Relaxed structures from a DFT study of interstitial Si inside the layer in free-standing monolayer MoSi2N4

They can include metastable forms and reference structures, such as a clean host or a free molecule. Learned potentials proposed many of the starting structures, and made any amorphous part.

A slab (Mo36N144Si73, charge -2), relaxed in r2SCAN+rVV10:
253
Lattice="17.3378 0 0 -8.6689 15.015 0 0 0 23" pbc="T T F"
N 15.882 0.84 7.919
N 1.515 0.881 7.859
N 0.007 3.415 7.875
N 5.715 13.301 7.874
N 8.664 13.263 7.859
N 4.356 0.835 8.044
N 13.002 0.827 8.038
N 14.454 3.341 8.038
N 2.9 3.361 8.04
N -1.449 5.864 8.037
N 1.447 5.868 8.039
N -0.006 8.353 8.046
N -4.333 10.843 8.048
N -1.45 10.847 8.049
N 1.432 10.843 8.046
N 4.311 10.828 8.039
N 7.208 10.823 8.04
N 10.124 10.825 8.044
N -5.77 13.342 7.961
N -2.888 13.346 8.048
N 2.866 13.337 8.037
N 7.231 0.836 8.055
N 10.116 0.833 8.055
N 5.783 3.339 8.059
N 8.674 3.336 8.055
N 11.565 3.333 8.055
N 4.337 5.846 8.055
N 7.226 5.838 8.056
N 10.117 5.836 8.055
N 13.006 5.838 8.055
N -2.895 8.348 8.052
N 2.885 8.345 8.051
N 5.775 8.337 8.055
N 8.669 8.337 8.059
N 11.561 8.335 8.055
N -0.008 13.348 8.052
Si 0.04 1.706 8.377
Si 7.211 14.127 8.377
Si 2.902 1.677 8.51
Si 14.464 1.659 8.525
Si -1.425 4.182 8.514
Si 1.437 4.188 8.518
Si -0.002 6.685 8.55
Si -5.783 11.701 8.534
Si 2.878 11.674 8.549
Si 5.761 11.676 8.518
Si 8.668 11.664 8.51
Si -7.279 14.213 8.475
Si -4.356 14.173 8.534
Si 4.334 14.159 8.514
Si 5.783 1.666 8.563
Si 8.674 1.666 8.561
Si 11.569 1.66 8.559
Si 4.335 4.177 8.562
Si 7.227 4.169 8.561
Si 10.121 4.167 8.56
Si 13.016 4.166 8.559
Si -2.889 6.68 8.557
Si 2.889 6.68 8.558
Si 5.78 6.673 8.562
Si 8.672 6.672 8.561
Si 11.563 6.67 8.561
Si -4.338 9.183 8.559
Si -1.45 9.182 8.555
Si 1.439 9.179 8.555
Si 4.328 9.174 8.558
Si 7.219 9.172 8.562
Si 10.118 9.174 8.563
Si -2.897 11.682 8.555
Si -0.008 11.68 8.555
Si -1.453 14.181 8.559
Si 1.439 14.177 8.557
N 0.009 1.998 10.073
N 6.943 14.008 10.073
N -7.07 14.092 10.175
N 2.889 1.668 10.262
N 5.782 1.666 10.293
N 8.673 1.668 10.291
N 11.57 1.663 10.289
N 14.467 1.658 10.266
N -1.441 4.204 10.258
N 1.451 4.206 10.263
N 4.335 4.176 10.292
N 7.228 4.17 10.292
N 10.121 4.167 10.291
N 13.014 4.164 10.289
N -2.889 6.68 10.288
N -0.001 6.687 10.283
N 2.891 6.68 10.289
N 5.782 6.672 10.292
N 8.672 6.671 10.292
N 11.561 6.67 10.291
N -4.335 9.178 10.29
N -1.447 9.18 10.286
N 1.441 9.178 10.286
N 4.329 9.171 10.289
N 7.22 9.173 10.292
N 10.117 9.175 10.293
N -5.772 11.675 10.276
N -2.89 11.679 10.289
N -0.005 11.678 10.286
N 2.877 11.672 10.283
N 5.752 11.656 10.263
N 8.669 11.679 10.262
N -4.328 14.177 10.276
N -1.447 14.181 10.29
N 1.44 14.177 10.288
N 4.307 14.161 10.258
Mo 17.194 0.083 10.363
Mo 2.89 0 11.523
Mo 8.669 -0.002 11.533
Mo -1.415 2.533 11.504
Mo 1.454 2.524 11.51
Mo 4.328 2.501 11.53
Mo 7.226 2.501 11.534
Mo 10.124 2.497 11.533
Mo 13.026 2.49 11.529
Mo -2.876 5.007 11.529
Mo -0.001 5.018 11.527
Mo 2.881 5.012 11.53
Mo 5.78 5.004 11.534
Mo 8.674 5.002 11.535
Mo 11.568 4.999 11.533
Mo -4.333 7.509 11.533
Mo -1.444 7.514 11.532
Mo 1.444 7.514 11.532
Mo 4.334 7.508 11.534
Mo 7.225 7.508 11.534
Mo 10.116 7.507 11.534
Mo -5.776 10.019 11.534
Mo -2.89 10.011 11.533
Mo -0.003 10.012 11.532
Mo 2.884 10.008 11.532
Mo 5.769 10.014 11.53
Mo 8.667 10.016 11.53
Mo -7.224 12.512 11.523
Mo -4.339 12.515 11.533
Mo -1.446 12.513 11.533
Mo 1.439 12.509 11.532
Mo 4.323 12.507 11.527
Mo 7.211 12.494 11.51
Mo -2.896 15.008 11.534
Mo 2.894 15.002 11.529
Mo 5.767 14.974 11.504
Si -8.638 14.997 12.491
N 2.887 1.667 12.778
N 5.778 1.666 12.774
N 8.674 1.667 12.777
N 11.573 1.661 12.772
N 14.472 1.655 12.768
N -1.431 4.177 12.787
N 1.438 4.178 12.781
N 4.33 4.173 12.773
N 7.227 4.169 12.778
N 10.122 4.166 12.777
N 13.017 4.163 12.772
N -2.887 6.677 12.776
N 0 6.683 12.778
N 2.889 6.678 12.777
N 5.781 6.673 12.778
N 8.672 6.672 12.778
N 11.562 6.67 12.777
N -4.333 9.177 12.777
N -1.446 9.179 12.779
N 1.441 9.178 12.779
N 4.33 9.175 12.777
N 7.22 9.178 12.773
N 10.115 9.178 12.774
N -5.781 11.685 12.786
N -2.889 11.678 12.778
N -0.003 11.678 12.779
N 2.881 11.674 12.778
N 5.77 11.68 12.781
N 8.669 11.682 12.778
N -4.341 14.179 12.786
N -1.445 14.18 12.777
N 1.443 14.177 12.776
N 4.336 14.166 12.787
N 0.02 1.676 12.945
N 7.228 14.16 12.945
N -7.193 14.163 12.956
Si 2.887 1.665 14.51
Si 5.779 1.667 14.502
Si 8.673 1.667 14.505
Si 11.569 1.663 14.501
Si 14.462 1.66 14.494
Si -1.44 4.178 14.517
Si 1.444 4.18 14.512
Si 4.332 4.17 14.501
Si 7.225 4.17 14.507
Si 10.12 4.168 14.506
Si 13.013 4.165 14.501
Si -2.888 6.674 14.504
Si 0 6.678 14.507
Si 2.89 6.676 14.505
Si 5.78 6.673 14.507
Si 8.671 6.673 14.507
Si 11.561 6.67 14.505
Si -4.332 9.173 14.504
Si -1.445 9.176 14.508
Si 1.444 9.177 14.508
Si 4.332 9.174 14.505
Si 7.224 9.178 14.501
Si 10.115 9.177 14.502
Si -5.771 11.674 14.517
Si -2.886 11.677 14.506
Si 0 11.678 14.508
Si 2.886 11.676 14.507
Si 5.771 11.675 14.512
Si 8.67 11.682 14.51
Si -4.326 14.175 14.517
Si -1.441 14.181 14.504
Si 1.445 14.179 14.504
Si 4.331 14.173 14.517
Si 0.005 1.7 14.662
Si -7.189 14.161 14.677
Si 7.199 14.16 14.662
N 4.34 0.833 15.018
N 7.227 0.835 15.012
N 10.118 0.834 15.011
N 13.007 0.831 15.014
N 2.891 3.341 15.015
N 5.78 3.337 15.012
N 8.672 3.336 15.015
N 11.564 3.334 15.01
N 14.453 3.335 15.014
N 4.335 5.84 15.013
N 7.226 5.838 15.016
N 10.116 5.837 15.015
N 13.006 5.836 15.011
N -1.445 5.851 15.019
N 1.448 5.851 15.017
N -2.889 8.341 15.015
N 0 8.346 15.019
N 2.889 8.342 15.016
N 5.779 8.341 15.013
N 8.669 8.341 15.012
N 11.56 8.339 15.012
N -4.325 10.835 15.017
N -1.443 10.843 15.018
N 1.441 10.843 15.019
N 4.326 10.836 15.017
N 7.221 10.841 15.015
N 10.118 10.84 15.018
N -2.877 13.343 15.017
N 0.001 13.347 15.015
N 2.88 13.342 15.019
N 1.468 0.842 15.141
N 15.883 0.84 15.133
N 0.004 3.384 15.102
N -5.731 13.319 15.111
N 5.74 13.32 15.102
N 8.674 13.323 15.141

A slab (Mo36N144Si73, charge -2, net moment 2 μB), relaxed in r2SCAN+rVV10:
253
Lattice="17.3378 0 0 -8.6689 15.015 0 0 0 23" pbc="T T F"
N 15.864 0.846 7.906
N 1.509 0.872 7.865
N 0.004 3.389 7.912
N -5.733 13.325 7.913
N 5.699 13.301 7.859
N 8.665 13.314 7.904
N 4.357 0.834 8.034
N 7.231 0.834 8.049
N 10.113 0.833 8.049
N 12.995 0.828 8.036
N 8.672 3.338 8.049
N 14.448 3.343 8.037
N 2.9 3.356 8.034
N 4.338 5.845 8.049
N 7.226 5.841 8.049
N 10.114 5.839 8.049
N 13.002 5.839 8.05
N -1.448 5.852 8.038
N 1.446 5.855 8.039
N -2.892 8.341 8.048
N -0.004 8.344 8.044
N 2.885 8.339 8.048
N 5.777 8.342 8.05
N 11.558 8.341 8.05
N -4.325 10.835 8.038
N -1.445 10.84 8.044
N 1.433 10.838 8.042
N 4.311 10.826 8.035
N 7.214 10.84 8.036
N 10.119 10.84 8.037
N -2.876 13.341 8.039
N -0.004 13.345 8.047
N 2.863 13.336 8.035
N 5.783 3.339 8.05
N 11.561 3.335 8.05
N 8.668 8.344 8.05
Si 0.024 1.685 8.399
Si 7.164 14.146 8.355
Si -7.199 14.194 8.4
Si 2.906 1.678 8.508
Si 14.449 1.666 8.525
Si -1.432 4.175 8.524
Si 1.438 4.178 8.526
Si -5.77 11.688 8.524
Si 2.876 11.671 8.548
Si 5.756 11.676 8.515
Si 8.667 11.68 8.524
Si -4.332 14.172 8.526
Si 4.321 14.162 8.514
Si 5.786 1.668 8.557
Si 8.672 1.669 8.558
Si 11.561 1.664 8.557
Si 4.337 4.177 8.557
Si 7.227 4.172 8.558
Si 10.117 4.171 8.558
Si 13.008 4.17 8.557
Si -2.889 6.674 8.557
Si -0.002 6.677 8.551
Si 2.888 6.674 8.557
Si 5.781 6.676 8.558
Si 8.67 6.677 8.558
Si 11.559 6.674 8.558
Si -4.334 9.176 8.557
Si -1.447 9.175 8.554
Si 1.44 9.173 8.554
Si 4.328 9.171 8.557
Si 7.221 9.18 8.557
Si 10.115 9.181 8.557
Si -2.888 11.676 8.551
Si -0.005 11.676 8.554
Si -1.445 14.18 8.556
Si 1.437 14.178 8.557
N 0 1.904 10.11
N 6.936 14.014 10.056
N -7.024 14.065 10.111
N 2.892 1.67 10.255
N 5.783 1.667 10.285
N 8.671 1.671 10.286
N 11.563 1.664 10.285
N 14.461 1.66 10.266
N -1.441 4.183 10.263
N 1.448 4.183 10.266
N 4.335 4.175 10.286
N 7.224 4.171 10.287
N 10.119 4.169 10.287
N 13.01 4.168 10.286
N -2.888 6.672 10.286
N -0.001 6.677 10.281
N 2.888 6.673 10.286
N 5.782 6.674 10.286
N 8.67 6.679 10.287
N 11.558 6.673 10.286
N -4.335 9.179 10.286
N -1.448 9.175 10.283
N 1.442 9.173 10.283
N 4.33 9.174 10.286
N 7.222 9.182 10.285
N 10.114 9.183 10.286
N -5.768 11.676 10.263
N -2.887 11.676 10.281
N -0.004 11.678 10.283
N 2.877 11.671 10.279
N 5.755 11.664 10.258
N 8.667 11.692 10.266
N -4.324 14.178 10.266
N -1.447 14.18 10.285
N 1.441 14.178 10.286
N 4.31 14.167 10.257
Mo 8.596 14.976 10.374
Mo 2.893 0.008 11.511
Mo 8.668 0 11.527
Mo -1.426 2.514 11.513
Mo 1.454 2.502 11.511
Mo 4.332 2.501 11.523
Mo 7.224 2.501 11.528
Mo 10.12 2.5 11.527
Mo 13.016 2.494 11.524
Mo -2.879 5 11.526
Mo -0.001 5.004 11.524
Mo 2.882 5.003 11.525
Mo 5.778 5.006 11.528
Mo 8.671 5.006 11.528
Mo 11.565 5.003 11.527
Mo -4.334 7.508 11.527
Mo -1.444 7.508 11.527
Mo 1.442 7.507 11.527
Mo 4.333 7.507 11.527
Mo 7.224 7.514 11.527
Mo 10.115 7.514 11.527
Mo -5.779 10.022 11.526
Mo -2.89 10.011 11.526
Mo -0.003 10.009 11.527
Mo 2.884 10.008 11.526
Mo 5.774 10.017 11.524
Mo 8.667 10.024 11.524
Mo -7.208 12.523 11.513
Mo -4.336 12.513 11.523
Mo -1.447 12.511 11.526
Mo 1.44 12.509 11.526
Mo 4.324 12.507 11.521
Mo 7.198 12.519 11.503
Mo -2.896 15.01 11.525
Mo 2.894 15.007 11.524
Mo 5.773 14.987 11.503
Si 0.001 0.003 12.524
N 2.886 1.667 12.773
N 5.778 1.666 12.766
N 8.671 1.67 12.769
N 11.566 1.662 12.766
N 14.467 1.652 12.767
N -1.434 4.167 12.781
N 1.439 4.165 12.775
N 4.331 4.172 12.766
N 7.223 4.17 12.77
N 10.12 4.169 12.769
N 13.011 4.166 12.766
N -2.887 6.671 12.768
N -0.001 6.675 12.77
N 2.887 6.672 12.768
N 5.782 6.674 12.77
N 8.67 6.679 12.769
N 11.558 6.673 12.769
N -4.335 9.179 12.768
N -1.448 9.175 12.771
N 1.443 9.174 12.771
N 4.332 9.177 12.768
N 7.222 9.185 12.766
N 10.113 9.185 12.766
N -5.778 11.69 12.78
N -2.889 11.677 12.77
N -0.003 11.678 12.771
N 2.881 11.674 12.77
N 5.771 11.687 12.777
N 8.664 11.701 12.768
N -4.343 14.179 12.775
N -1.448 14.18 12.768
N 1.445 14.178 12.767
N 4.338 14.17 12.777
N -7.206 14.181 12.95
N 0.009 1.686 12.951
N 7.208 14.172 12.955
Si 2.888 1.668 14.509
Si 5.779 1.668 14.494
Si 8.67 1.669 14.497
Si 11.562 1.665 14.494
Si 14.455 1.663 14.498
Si -1.443 4.179 14.512
Si 1.444 4.179 14.507
Si 4.333 4.171 14.494
Si 7.224 4.171 14.497
Si 10.116 4.17 14.497
Si 13.007 4.168 14.494
Si -2.891 6.675 14.495
Si -0.001 6.677 14.498
Si 2.89 6.675 14.495
Si 5.78 6.674 14.497
Si 8.669 6.676 14.497
Si 11.558 6.673 14.497
Si -4.334 9.174 14.495
Si -1.446 9.175 14.499
Si 1.443 9.175 14.499
Si 4.332 9.174 14.495
Si 7.223 9.181 14.494
Si 10.113 9.18 14.494
Si -5.772 11.676 14.511
Si -2.888 11.676 14.498
Si -0.002 11.678 14.498
Si 2.884 11.675 14.498
Si 5.769 11.676 14.509
Si 8.668 11.686 14.499
Si -4.328 14.176 14.507
Si -1.443 14.181 14.495
Si 1.442 14.18 14.495
Si 4.327 14.173 14.509
Si 0.001 1.704 14.674
Si -7.194 14.165 14.673
Si 7.193 14.163 14.676
N 4.339 0.833 15.009
N 7.225 0.835 15.005
N 10.114 0.834 15.004
N 13.002 0.831 15.007
N 2.891 3.342 15.01
N 5.779 3.337 15.005
N 8.67 3.337 15.007
N 11.56 3.335 15.004
N 14.449 3.338 15.009
N -1.448 5.85 15.011
N 1.447 5.85 15.008
N 4.335 5.84 15.005
N 7.225 5.84 15.007
N 10.113 5.839 15.007
N 13.002 5.838 15.004
N -2.891 8.341 15.006
N -0.002 8.344 15.01
N 2.889 8.341 15.007
N 5.779 8.343 15.005
N 8.668 8.344 15.004
N 11.557 8.342 15.004
N -4.327 10.837 15.01
N -1.444 10.842 15.01
N 1.44 10.842 15.01
N 4.324 10.836 15.009
N 7.22 10.845 15.007
N 10.115 10.844 15.009
N -2.88 13.344 15.008
N -0.001 13.346 15.006
N 2.878 13.342 15.009
N 1.467 0.847 15.141
N 15.876 0.846 15.141
N 0.001 3.387 15.101
N -5.736 13.323 15.1
N 5.734 13.32 15.103
N 8.67 13.326 15.141

A slab (Mo36N144Si73), relaxed in r2SCAN+rVV10:
253
Lattice="17.3378 0 0 -8.6689 15.015 0 0 0 23" pbc="T T F"
N 1.441 0.836 7.096
N 4.331 0.836 7.084
N 7.223 0.835 7.077
N 10.115 0.835 7.077
N 13.007 0.836 7.084
N 15.897 0.836 7.096
N 0 3.332 7.096
N 2.888 3.335 7.085
N 5.779 3.337 7.078
N 8.669 3.337 7.077
N 11.56 3.337 7.078
N 14.45 3.335 7.086
N -1.444 5.835 7.083
N 1.445 5.835 7.083
N 4.334 5.838 7.077
N 7.224 5.839 7.076
N 10.114 5.839 7.076
N 13.004 5.838 7.077
N -2.889 8.34 7.077
N 0 8.34 7.077
N 2.889 8.34 7.077
N 5.779 8.341 7.075
N 8.669 8.341 7.075
N 11.559 8.341 7.075
N -4.335 10.845 7.076
N -1.445 10.844 7.077
N 1.445 10.844 7.077
N 4.335 10.845 7.076
N 7.224 10.844 7.076
N 10.114 10.844 7.076
N -5.782 13.349 7.084
N -2.891 13.348 7.078
N 0 13.347 7.078
N 2.891 13.348 7.078
N 5.783 13.349 7.084
N 8.669 13.348 7.085
Si 0 1.667 7.602
Si 2.887 1.669 7.587
Si 5.778 1.668 7.574
Si 8.669 1.668 7.572
Si 11.56 1.668 7.575
Si 14.451 1.668 7.587
Si -1.444 4.168 7.586
Si 1.445 4.168 7.585
Si 4.334 4.17 7.574
Si 7.224 4.171 7.573
Si 10.114 4.171 7.573
Si 13.004 4.17 7.574
Si -2.889 6.672 7.573
Si 0 6.672 7.573
Si 2.89 6.672 7.573
Si 5.779 6.673 7.572
Si 8.669 6.673 7.571
Si 11.559 6.673 7.572
Si -4.334 9.176 7.571
Si -1.444 9.176 7.572
Si 1.445 9.176 7.572
Si 4.335 9.176 7.571
Si 7.224 9.175 7.571
Si 10.114 9.175 7.571
Si -5.78 11.679 7.573
Si -2.89 11.679 7.573
Si 0 11.679 7.573
Si 2.89 11.679 7.573
Si 5.78 11.679 7.573
Si 8.669 11.678 7.573
Si -7.226 14.182 7.588
Si -4.336 14.181 7.577
Si -1.445 14.181 7.573
Si 1.446 14.181 7.573
Si 4.336 14.181 7.577
Si 7.226 14.182 7.588
N 0 1.665 9.343
N 2.882 1.669 9.321
N 5.779 1.669 9.308
N 8.669 1.668 9.307
N 11.559 1.669 9.309
N 14.457 1.669 9.321
N -1.442 4.164 9.32
N 1.442 4.164 9.32
N 4.333 4.172 9.309
N 7.224 4.171 9.307
N 10.115 4.171 9.307
N 13.005 4.172 9.309
N -2.89 6.673 9.308
N 0 6.676 9.308
N 2.89 6.673 9.308
N 5.78 6.672 9.306
N 8.669 6.672 9.306
N 11.559 6.672 9.306
N -4.334 9.176 9.305
N -1.445 9.176 9.307
N 1.445 9.176 9.307
N 4.334 9.176 9.305
N 7.224 9.174 9.305
N 10.114 9.174 9.305
N -5.779 11.678 9.307
N -2.889 11.679 9.307
N 0 11.679 9.308
N 2.89 11.679 9.307
N 5.779 11.678 9.307
N 8.669 11.677 9.307
N -7.229 14.185 9.321
N -4.335 14.181 9.311
N -1.445 14.181 9.308
N 1.445 14.181 9.308
N 4.335 14.181 9.311
N 7.229 14.185 9.321
Mo 0 5.011 10.55
Mo 7.225 7.506 10.55
Mo 10.114 7.506 10.55
Mo -5.779 10.008 10.549
Mo 5.78 10.008 10.549
Mo 8.669 10.008 10.55
Mo 0 0.006 10.589
Mo 5.78 0 10.553
Mo 8.669 0 10.552
Mo 11.559 0 10.553
Mo -1.435 2.495 10.585
Mo 1.435 2.495 10.585
Mo 4.335 2.504 10.553
Mo 7.225 2.503 10.551
Mo 10.113 2.503 10.551
Mo 13.003 2.504 10.553
Mo -2.891 5.006 10.554
Mo 2.891 5.006 10.554
Mo 5.779 5.005 10.553
Mo 8.669 5.005 10.551
Mo 11.559 5.005 10.553
Mo -4.336 7.508 10.55
Mo -1.446 7.51 10.552
Mo 1.446 7.51 10.552
Mo 4.336 7.508 10.55
Mo -2.89 10.011 10.551
Mo 0 10.011 10.552
Mo 2.89 10.011 10.551
Mo -4.334 12.512 10.553
Mo -1.445 12.513 10.552
Mo 1.445 12.513 10.552
Mo 4.335 12.512 10.553
Mo 7.225 12.509 10.552
Mo 10.113 12.509 10.552
Mo -5.778 15.012 10.557
Mo 5.778 15.013 10.557
N 2.902 1.67 11.796
N 5.782 1.671 11.796
N 8.669 1.669 11.795
N 11.556 1.671 11.796
N 14.437 1.67 11.796
N -1.438 4.179 11.794
N 1.439 4.179 11.794
N 4.333 4.17 11.801
N 7.224 4.171 11.796
N 10.114 4.171 11.796
N 13.005 4.171 11.801
N -2.893 6.678 11.796
N 0 6.678 11.798
N 2.894 6.678 11.796
N 5.78 6.674 11.795
N 8.669 6.673 11.795
N 11.558 6.674 11.795
N -4.335 9.176 11.794
N -1.445 9.178 11.796
N 1.446 9.178 11.796
N 4.336 9.176 11.794
N 7.225 9.174 11.794
N 10.114 9.174 11.794
N -5.779 11.673 11.795
N -2.889 11.678 11.797
N 0 11.679 11.796
N 2.89 11.678 11.797
N 5.779 11.673 11.795
N 8.669 11.673 11.796
N -7.216 14.167 11.798
N -4.332 14.179 11.8
N -1.444 14.181 11.797
N 1.444 14.181 11.797
N 4.332 14.179 11.8
N 7.217 14.167 11.798
N 0 1.671 11.905
Si 2.906 1.654 13.519
Si 5.787 1.668 13.53
Si 8.669 1.669 13.529
Si 11.551 1.668 13.53
Si 14.432 1.654 13.52
Si -1.476 4.226 13.497
Si 1.477 4.228 13.496
Si 4.338 4.173 13.536
Si 7.225 4.172 13.53
Si 10.113 4.172 13.53
Si 13 4.173 13.536
Si -2.901 6.692 13.53
Si 0 6.689 13.531
Si 2.902 6.693 13.53
Si 5.783 6.675 13.529
Si 8.669 6.673 13.529
Si 11.556 6.675 13.529
Si -4.337 9.179 13.528
Si -1.446 9.183 13.531
Si 1.446 9.183 13.531
Si 4.337 9.179 13.528
Si 7.225 9.174 13.528
Si 10.113 9.174 13.528
Si -5.775 11.669 13.53
Si -2.889 11.679 13.531
Si 0 11.681 13.531
Si 2.889 11.679 13.531
Si 5.775 11.669 13.53
Si 8.669 11.675 13.531
Si -7.206 14.158 13.527
Si -4.331 14.178 13.535
Si -1.443 14.181 13.531
Si 1.444 14.181 13.531
Si 4.331 14.178 13.535
Si 7.207 14.158 13.527
Si -0.001 1.628 13.792
N 1.519 0.785 14.022
N 4.352 0.834 14.029
N 7.229 0.835 14.027
N 10.109 0.835 14.027
N 12.986 0.834 14.029
N 15.819 0.784 14.023
N 2.876 3.338 14.03
N 5.78 3.337 14.029
N 8.669 3.337 14.026
N 11.558 3.337 14.029
N 14.461 3.338 14.03
N 0.001 3.442 14.042
N 4.337 5.842 14.028
N 7.225 5.839 14.026
N 10.113 5.839 14.026
N 13.001 5.842 14.029
N -1.457 5.87 14.03
N 1.457 5.87 14.029
N 5.78 8.342 14.025
N 8.669 8.34 14.025
N 11.558 8.342 14.025
N -2.893 8.353 14.028
N 0 8.352 14.028
N 2.893 8.353 14.028
N -4.331 10.841 14.027
N -1.444 10.848 14.028
N 1.444 10.848 14.028
N 4.331 10.841 14.027
N 7.224 10.84 14.025
N 10.115 10.84 14.025
N -5.765 13.327 14.031
N -2.885 13.346 14.029
N 0 13.348 14.027
N 2.885 13.346 14.029
N 5.766 13.327 14.031
N 8.669 13.343 14.023
Si 0.019 2.807 15.925
